Relaxed surfaces of Rh2Li2H3 (Cmmm)

Miller indices refer to the conventional cell with roughly a = 5.6 Å, b = 7.0 Å, c = 2.8 Å. A slab's termination, or an adsorbate's site, needn't be the most stable one. Unless it was free, the lattice is the bulk crystal's, which may come from another functional.

A (201) slab (18 H, 12 Li and 12 Rh atoms), relaxed in r2SCAN with the first 14 atoms held:
42
Lattice="5.3457 0 0 0.7026 5.2993 0 0 0 24.4355" pbc="T T F"
H 0.764 0.669 11.213
H 3.437 0.669 11.213
Rh 2.259 1.979 11.191
Li 4.877 2.076 11.213
H 1.115 3.319 11.213
Li 2.699 4.561 11.213
Rh 5.316 4.658 11.235
Rh 0.752 0.659 13.201
Li 3.37 0.756 13.223
H 4.954 1.999 13.223
Li 1.192 3.241 13.223
Rh 3.81 3.338 13.245
H 2.632 4.648 13.223
H 5.305 4.648 13.223
H 3.79 3.321 6.921
H 3.44 0.664 7.12
Li 5.051 1.873 7.079
H 1.111 3.323 7.12
Li 2.521 4.762 7.079
Rh 2.388 2.092 7.26
Rh 5.177 4.536 7.253
H 2.074 1.817 8.985
Rh 0.735 0.644 9.2
Li 3.462 0.583 9.196
H 4.923 1.97 9.219
Li 1.033 3.355 9.196
H 2.6 4.622 9.219
Rh 3.768 3.301 9.263
H 3.469 0.696 15.216
Rh 2.301 2.016 15.172
Li 5.036 1.962 15.24
H 1.146 3.347 15.216
Li 2.607 4.734 15.24
Rh 5.334 4.674 15.235
H 3.995 3.5 15.451
Rh 0.892 0.781 17.182
Rh 3.681 3.225 17.175
H 4.958 1.995 17.316
H 2.629 4.653 17.316
Li 3.548 0.556 17.356
Li 1.017 3.444 17.356
H 2.279 1.996 17.514

A (100) slab (24 H, 16 Li and 16 Rh atoms), relaxed in r2SCAN with the first 22 atoms held:
56
Lattice="5.6764 0 0 0 7.0456 0 0 0 25.7316" pbc="T T F"
Rh 0 0 11.411
Rh 2.838 0 11.411
H 0 1.761 11.442
H 2.838 1.761 11.442
H 0 5.284 11.442
H 2.838 5.284 11.442
Rh 0 3.523 11.473
Rh 2.838 3.523 11.473
Li 1.419 1.652 12.866
Li 4.257 1.652 12.866
H 1.419 3.523 12.866
H 4.257 3.523 12.866
Li 1.419 5.394 12.866
Li 4.257 5.394 12.866
Rh 0 0 14.321
Rh 2.838 0 14.321
H 0 1.761 14.29
H 2.838 1.761 14.29
Rh 0 3.523 14.259
Rh 2.838 3.523 14.259
H 0 5.284 14.29
H 2.838 5.284 14.29
Li 4.257 1.67 7.288
Li 4.257 5.376 7.288
H 4.257 3.523 7.654
H 0.101 1.762 8.527
H 2.737 1.762 8.527
H 0.101 5.283 8.527
H 2.737 5.283 8.527
Rh 0.083 0 8.624
Rh 2.755 0 8.624
Rh 0.106 3.523 8.568
Rh 2.733 3.523 8.568
H 4.257 0 9.567
Li 4.257 1.871 9.959
Li 4.257 5.174 9.959
Li 1.419 1.847 10.055
Li 1.419 5.199 10.055
H 1.419 0 10.31
H 4.257 0 15.422
Li 4.257 1.847 15.676
Li 4.257 5.199 15.676
Li 1.419 1.871 15.772
Li 1.419 5.174 15.772
H 1.419 0 16.165
Rh 2.921 0 17.108
Rh 5.593 0 17.108
H 2.94 1.762 17.205
H 5.575 1.762 17.205
Rh 2.944 3.523 17.164
Rh 5.571 3.523 17.164
H 2.94 5.283 17.205
H 5.575 5.283 17.205
H 1.419 3.523 18.077
Li 1.419 1.67 18.444
Li 1.419 5.376 18.444

A (110) slab (24 H, 16 Li and 16 Rh atoms), relaxed in r2SCAN with the first 32 atoms held:
56
Lattice="5.3457 0 0 2.3318 4.8103 0 0 0 32.0577" pbc="T T F"
H 0.402 0.252 11.599
H 3.075 0.252 11.599
H 1.568 2.657 11.599
H 4.241 2.657 11.599
Rh 1.579 0.99 12.683
Rh 5.418 3.395 12.683
Li 4.308 1.024 12.776
Li 2.801 3.43 12.776
H 2.724 1.707 13.814
H 6.562 4.112 13.814
Rh 0.029 0.018 14.946
Rh 3.868 2.423 14.946
Li 6.485 2.389 14.853
Li 4.978 4.794 14.853
H 1.206 0.756 16.029
H 3.879 0.756 16.029
H 2.372 3.161 16.029
H 5.045 3.161 16.029
Rh 2.384 1.494 17.112
Rh 6.223 3.899 17.112
Li 5.112 1.528 17.205
Li 3.605 3.933 17.205
H 3.528 2.21 18.244
H 7.367 4.616 18.244
Li 3.451 0.487 19.282
Li 1.944 2.893 19.282
Rh 0.833 0.522 19.375
Rh 4.672 2.927 19.375
H 2.011 1.26 20.458
H 4.684 1.26 20.458
H 3.177 3.665 20.458
H 5.85 3.665 20.458
H 7.203 4.73 7.322
H 4.034 4.127 7.587
Li 3.289 0.309 8.21
Li 1.903 2.949 8.166
Rh 0.622 0.499 8.343
Rh 4.54 2.699 8.441
H 1.97 1.242 9.311
H 5.688 3.542 9.407
Li 4.155 4.294 10.441
Rh 3.063 1.897 10.479
Li 5.705 1.868 10.522
Rh 6.863 4.314 10.487
Li 5.892 2.049 21.536
Rh 3.188 2.02 21.579
Li 4.429 4.433 21.616
Rh 7.066 4.413 21.571
H 0.564 0.375 22.651
H 4.282 2.675 22.746
Rh 1.712 1.218 23.616
Rh 5.63 3.417 23.715
Li 2.963 3.608 23.848
Li 4.349 0.968 23.892
H 4.549 4.6 24.471
H 6.726 3.998 24.736
